Relaxed structures: I-42d CaGeN2(001) on Fm-3m KF(100)

1 cell of CaGeN2(001) on 2 of KF(100), with [010] along [001]; the film is strained by −2.9% and −2.9% in the plane and +5.9% along its normal. The learned potential PET-MAD placed the film on the substrate, for up to three pairs of terminations. DFT then relaxed up to 6 Å on each side of the interface, with the rest of the substrate held and the rest of the film rigid, and the same atoms of each slab alone.

The interface (11 Ca, 14 F, 11 Ge, 14 K and 22 N atoms), relaxed in r2SCAN+rVV10:
72
Lattice="3.7311 3.7311 0 -3.7311 3.7311 0 0 0 51.84" pbc="T T F"
K 0 0 6.727
K 0 3.731 6.727
F -1.866 5.595 6.749
F 1.865 5.595 6.749
F 0.004 0.005 9.36
K -1.856 1.873 9.373
F 0.004 3.736 9.36
K -1.856 5.604 9.373
K 0 0 12.017
F -1.866 1.866 12.017
F 1.866 1.866 12.017
K 0 3.731 12.017
F 0 0 14.655
K -1.866 1.866 14.655
K 1.866 1.866 14.655
F 0 3.731 14.655
K 0 0 17.293
F -1.866 1.866 17.293
F 1.866 1.866 17.293
K 0 3.731 17.293
K -1.863 1.892 19.895
F 3.693 3.726 19.909
F 0.046 3.723 19.997
K -1.861 5.551 19.995
F -1.889 2.026 22.368
K 3.626 3.741 22.609
K 0.116 3.744 22.73
F -1.878 5.41 23.075
N 2.638 3.976 25.063
Ca 1.803 1.949 25.327
Ge 1.954 5.4 25.773
N -0.324 2.469 26.549
N 0.281 5.522 26.503
Ca -0.072 0.154 27.463
Ge -0.052 3.997 27.529
N -1.645 4.311 28.415
N 1.491 3.747 28.526
Ca -1.89 2.144 29.436
Ge 1.808 2.137 29.391
N -0.33 6.151 30.305
N 0.258 1.844 30.353
Ge -0.037 0.259 31.256
Ca -0.038 3.99 31.257
N -2.195 3.699 32.193
N 2.122 4.281 32.193
Ge -1.902 2.124 33.127
Ca 1.829 2.125 33.128
N -0.327 2.416 34.063
N 0.253 5.563 34.061
Ca -0.038 0.259 34.999
Ge -0.037 3.99 34.998
N 1.536 3.699 35.934
N -1.609 4.281 35.934
Ca -1.902 2.125 36.869
Ge 1.829 2.124 36.869
N 0.253 1.832 37.802
N -0.327 6.147 37.804
Ge -0.037 0.259 38.739
Ca -0.038 3.99 38.74
N 2.108 4.293 39.637
N -2.204 3.699 39.702
Ge -1.909 2.105 40.615
Ca 1.83 2.149 40.594
N 0.232 5.522 41.521
N -0.348 2.385 41.576
Ge -0.024 3.958 42.485
Ca 0.091 0.243 42.563
N 1.534 3.664 43.412
N -1.523 4.28 43.548
Ge -1.408 5.966 44.27
Ca -1.811 2.043 44.69
N -0.046 6.699 45.057

The strained slab of I-42d CaGeN2(001) alone (11 Ca, 11 Ge and 22 N atoms), relaxed in r2SCAN+rVV10:
44
Lattice="3.7311 3.7311 0 -3.7311 3.7311 0 0 0 33.6" pbc="T T F"
N 2.674 3.988 6.783
Ca 1.759 2.023 7.133
Ge 1.947 5.369 7.546
N 0.259 5.489 8.27
N -0.346 2.421 8.396
Ca -0.052 0.134 9.25
Ge -0.061 3.981 9.322
N -1.641 4.302 10.227
N 1.503 3.731 10.293
Ca -1.873 2.128 11.213
Ge 1.814 2.135 11.187
N -0.318 6.154 12.095
N 0.268 1.849 12.161
Ge -0.03 0.258 13.056
Ca -0.031 3.99 13.057
N -2.189 3.699 13.993
N 2.128 4.28 13.993
Ge -1.896 2.124 14.928
Ca 1.836 2.124 14.928
N -0.321 2.416 15.863
N 0.26 5.562 15.861
Ca -0.031 0.259 16.799
Ge -0.03 3.989 16.798
N 1.543 3.699 17.734
N -1.603 4.28 17.734
Ca -1.895 2.124 18.669
Ge 1.835 2.124 18.669
N 0.26 1.831 19.602
N -0.321 6.147 19.604
Ge -0.03 0.258 20.539
Ca -0.031 3.99 20.54
N 2.115 4.293 21.437
N -2.198 3.699 21.502
Ge -1.902 2.105 22.415
Ca 1.837 2.149 22.394
N 0.238 5.521 23.321
N -0.341 2.385 23.376
Ge -0.017 3.957 24.285
Ca 0.098 0.243 24.363
N 1.541 3.663 25.212
N -1.516 4.28 25.348
Ge -1.401 5.965 26.07
Ca -1.805 2.043 26.49
N -0.04 6.699 26.858
